Relaxed structures: Fm-3m Ar(111) on I4122 CdAs2(100)

7 cells of Ar(111) on 2 of CdAs2(100), with [12-3] along [01-1]; the film is strained by −2.9% and −4.7% in the plane and +3.3% along its normal. The learned potential PET-MAD placed the film on the substrate, for up to three pairs of terminations. DFT then relaxed up to 6 Å on each side of the interface, with the rest of the substrate held and the rest of the film rigid, and the same atoms of each slab alone.

The interface (Ar49As48Cd24), relaxed in r2SCAN+rVV10:
121
Lattice="4.7008 7.9968 0 -4.7008 7.9968 0 0 0 60.48" pbc="T T F"
Cd 0.081 0.507 7.462
Cd 0.081 8.504 7.462
As -2.71 10.205 7.551
As 1.991 10.205 7.551
As 0.592 3.607 8.989
As 0.592 11.603 8.989
As -1.85 8.545 9.162
As 2.851 8.545 9.162
As -0.537 2.097 10.559
As -0.538 10.094 10.559
Cd 2.3 4.062 10.977
Cd 2.3 12.059 10.977
Cd -3.612 8.087 11.24
Cd 1.089 8.087 11.24
As -0.594 5.995 11.601
As -0.594 13.991 11.601
As 0.588 4.482 13.099
As -1.763 7.513 13.099
As 2.938 7.513 13.099
As 0.588 12.479 13.099
As -2.938 5.998 14.615
As 1.763 5.998 14.615
Cd 0 0 15.099
Cd -1.175 3.998 15.099
Cd 0 7.997 15.099
Cd -1.175 11.995 15.099
As -2.938 9.996 15.582
As 1.763 9.996 15.582
As 0.588 3.514 17.098
As -1.763 8.481 17.098
As 2.938 8.481 17.098
As 0.588 11.511 17.098
As -0.588 1.999 18.613
As -0.588 9.996 18.613
Cd -2.35 3.998 19.097
Cd 2.35 3.998 19.097
Cd -3.526 7.997 19.097
Cd 1.175 7.997 19.097
As -0.588 5.998 19.581
As -0.588 13.994 19.581
As 0.588 4.482 21.096
As -1.763 7.513 21.096
As 2.938 7.513 21.096
As 0.588 12.479 21.096
As -2.938 5.998 22.611
As 1.763 5.998 22.611
Cd 0 0 23.095
Cd -1.175 3.998 23.095
Cd 0 7.997 23.095
Cd -1.175 11.995 23.095
As -2.938 9.996 23.579
As 1.763 9.996 23.579
As 0.588 3.514 25.095
As -1.763 8.481 25.095
As 2.938 8.481 25.095
As 0.588 11.511 25.095
As -0.581 1.995 26.609
As -0.585 9.994 26.609
Cd -2.263 4.107 26.91
Cd -2.263 12.112 26.91
Cd -3.46 8.078 27.256
Cd 1.234 8.079 27.25
As -0.64 6.084 27.625
As -0.642 14.092 27.624
As 0.684 4.521 29.025
As 0.669 12.508 29.013
As -1.748 7.586 29.235
As 2.947 7.608 29.23
As -3.182 6.162 30.639
As 1.515 6.191 30.642
Cd -1.257 4.492 30.703
Cd -1.244 12.546 30.72
Ar -3.174 9.723 32.068
Ar 0.619 9.771 32.243
Ar 3.466 7.704 33.509
Ar -1.047 6.879 33.768
Ar -1.164 3.087 34.131
Ar 1.881 4.616 34.284
Ar 0.629 12.841 34.303
Ar -1.695 9.633 36.005
Ar 1.065 7.258 36.648
Ar 4.412 8.386 37.07
Ar -2.28 6.177 37.254
Ar 1.625 10.658 37.266
Ar 0.326 3.802 37.377
Ar -1.042 12.933 37.415
Ar -1.06 2.265 40.312
Ar -0.388 5.692 40.312
Ar 2.969 6.834 40.312
Ar -3.075 7.977 40.312
Ar 0.283 9.119 40.312
Ar -2.403 11.404 40.312
Ar 0.955 12.546 40.312
Ar 0.955 1.884 43.399
Ar -1.732 4.169 43.399
Ar 1.626 5.311 43.399
Ar -1.06 7.596 43.399
Ar 2.298 8.738 43.399
Ar -0.389 11.023 43.399
Ar 0.283 14.45 43.399
Ar 0.283 3.788 46.485
Ar -2.403 6.073 46.485
Ar 0.955 7.215 46.485
Ar 4.312 8.358 46.485
Ar -1.732 9.5 46.485
Ar 1.626 10.642 46.485
Ar -1.06 12.927 46.485
Ar -1.055 2.26 49.694
Ar -0.384 5.687 49.694
Ar 2.974 6.83 49.694
Ar -3.07 7.972 49.694
Ar 0.288 9.115 49.694
Ar -2.398 11.399 49.694
Ar 0.959 12.542 49.694
Ar 0.951 1.886 52.859
Ar -1.735 4.171 52.859
Ar 1.622 5.314 52.859
Ar -1.064 7.598 52.859
Ar 2.294 8.741 52.859
Ar -0.392 11.026 52.859
Ar 0.279 14.453 52.859

The strained slab of Fm-3m Ar(111) alone (Ar49), relaxed in r2SCAN+rVV10:
49
Lattice="4.7008 7.9968 0 -4.7008 7.9968 0 0 0 34.56" pbc="T T F"
Ar -2.919 9.435 6.675
Ar 3.556 7.579 7.613
Ar -1.097 6.412 7.901
Ar 0.538 9.607 7.904
Ar 2.033 4.487 8.461
Ar -1.028 2.893 8.937
Ar 0.745 12.948 9.357
Ar -1.867 9.524 10.646
Ar 0.903 6.981 10.896
Ar 4.28 8.164 11.228
Ar 1.443 10.297 12.174
Ar 0.16 3.625 12.258
Ar -2.295 6.24 12.313
Ar -1.183 12.823 12.319
Ar -1.108 2.164 15.338
Ar -0.436 5.591 15.338
Ar 2.922 6.734 15.338
Ar -3.122 7.876 15.338
Ar 0.235 9.018 15.338
Ar -2.451 11.303 15.338
Ar 0.907 12.446 15.338
Ar 0.907 1.783 18.424
Ar -1.779 4.068 18.424
Ar 1.578 5.21 18.424
Ar -1.108 7.495 18.424
Ar 2.25 8.638 18.424
Ar -0.436 10.922 18.424
Ar 0.235 14.35 18.424
Ar 0.235 3.687 21.511
Ar -2.451 5.972 21.511
Ar 0.907 7.114 21.511
Ar 4.265 8.257 21.511
Ar -1.779 9.399 21.511
Ar 1.579 10.542 21.511
Ar -1.108 12.826 21.511
Ar -1.103 2.159 24.72
Ar -0.431 5.587 24.72
Ar 2.926 6.729 24.72
Ar -3.118 7.871 24.72
Ar 0.24 9.014 24.72
Ar -2.446 11.299 24.72
Ar 0.912 12.441 24.72
Ar 0.903 1.786 27.885
Ar -1.783 4.07 27.885
Ar 1.575 5.213 27.885
Ar -1.111 7.498 27.885
Ar 2.246 8.64 27.885
Ar -0.44 10.925 27.885
Ar 0.232 14.352 27.885
